Relaxed crystal structures

Al2B3O6N (P63mc), relaxed in r2SCAN:
{"group": "P6_3mc", "cell": {"a": 5.199, "c": 8.62}, "sites": [["Al", "2a", 0, 0, 0], ["Al", "2b", "1/3", "2/3", 0.07], ["B", "6c", 0.174, 0.826, 0.762], ["O", "6c", 0.1766, 0.8234, 0.9304], ["O", "6c", 0.4899, 0.5101, 0.7008], ["N", "2a", 0, 0, 0.2111]]}

Al6B19O30N5 (R3m), relaxed in r2SCAN:
{"group": "R3m", "cell": {"a": 5.064, "c": 62.44}, "sites": [["Al", "3a", 0, 0, 0.7149], ["Al", "3a", 0, 0, 0.447], ["Al", "3a", 0, 0, 0.8491], ["Al", "3a", 0, 0, 0.5835], ["Al", "3a", 0, 0, 0.9824], ["Al", "3a", 0, 0, 0.1915], ["B", "3a", 0, 0, 0.0573], ["B", "3a", 0, 0, 0.1233], ["B", "3a", 0, 0, 0.2591], ["B", "3a", 0, 0, 0.325], ["B", "9b", 0.1704, 0.8296, 0.0236], ["B", "9b", 0.8312, 0.1688, 0.0893], ["B", "9b", 0.1689, 0.8311, 0.155], ["B", "9b", 0.827, 0.173, 0.2254], ["B", "9b", 0.1689, 0.8311, 0.2911], ["N", "3a", 0, 0, 0.0321], ["N", "3a", 0, 0, 0.0985], ["N", "3a", 0, 0, 0.1629], ["N", "3a", 0, 0, 0.2339], ["N", "3a", 0, 0, 0.3003], ["O", "9b", 0.175, 0.825, 0], ["O", "9b", 0.491, 0.509, 0.0312], ["O", "9b", 0.8428, 0.1572, 0.0657], ["O", "9b", 0.509, 0.491, 0.0963], ["O", "9b", 0.1593, 0.8407, 0.1315], ["O", "9b", 0.4918, 0.5082, 0.163], ["O", "9b", 0.8245, 0.1755, 0.2019], ["O", "9b", 0.509, 0.491, 0.2331], ["O", "9b", 0.1573, 0.8427, 0.2676], ["O", "9b", 0.4911, 0.5089, 0.2983]]}

Al6B19O30N5 (Cm), relaxed in r2SCAN:
{"group": "Cm", "cell": {"a": 8.82, "b": 5.057, "c": 20.933, "beta": 97.96}, "sites": [["Al", "2a", 0.7149, 0, 0.1446], ["Al", "2a", 0.4511, 0, 0.3419], ["Al", "2a", 0.8561, 0, 0.5508], ["Al", "2a", 0.5833, 0, 0.7482], ["Al", "2a", 0.983, 0, 0.9466], ["Al", "2a", 0.3331, 0, 0.4683], ["B", "2a", 0.1943, 0, 0.0704], ["B", "4b", 0.9385, 0.2556, 0.0706], ["B", "2a", 0.057, 0, 0.1718], ["B", "2a", 0.9199, 0, 0.2672], ["B", "4b", 0.1747, 0.252, 0.2685], ["B", "2a", 0.1211, 0, 0.3706], ["B", "4b", 0.0798, 0.2459, 0.4743], ["B", "2a", 0.1919, 0, 0.578], ["B", "2a", 0.0572, 0, 0.6749], ["B", "4b", 0.3103, 0.2536, 0.6741], ["B", "2a", 0.2603, 0, 0.7765], ["B", "2a", 0.4608, 0, 0.8723], ["B", "4b", 0.207, 0.2539, 0.8724], ["B", "2a", 0.3251, 0, 0.9742], ["N", "2a", 0.0324, 0, 0.0957], ["N", "2a", 0.0951, 0, 0.2957], ["N", "2a", 0.1641, 0, 0.5037], ["N", "2a", 0.2352, 0, 0.7019], ["N", "2a", 0.3007, 0, 0.8999], ["O", "2a", 0.1754, 0, -0.0008], ["O", "4b", 0.9126, 0.2625, -0.0006], ["O", "2a", 0.522, 0, 0.0934], ["O", "4b", 0.7858, 0.7367, 0.0932], ["O", "2a", 0.9083, 0, 0.1962], ["O", "4b", 0.1439, 0.2363, 0.1974], ["O", "2a", 0.6082, 0, 0.2908], ["O", "4b", 0.343, 0.7371, 0.2887], ["O", "2a", 0.2877, 0, 0.3872], ["O", "4b", 0.0568, 0.2363, 0.3999], ["O", "2a", 0.6636, 0, 0.4936], ["O", "4b", 0.4364, 0.2601, 0.4983], ["O", "2a", 0.046, 0, 0.6047], ["O", "4b", 0.2814, 0.2364, 0.6026], ["O", "2a", 0.7415, 0, 0.6952], ["O", "4b", 0.4778, 0.7367, 0.696], ["O", "2a", 0.4255, 0, 0.8014], ["O", "4b", 0.1894, 0.2368, 0.8013], ["O", "2a", 0.7895, 0, 0.8939], ["O", "4b", 0.0533, 0.7367, 0.8937]]}
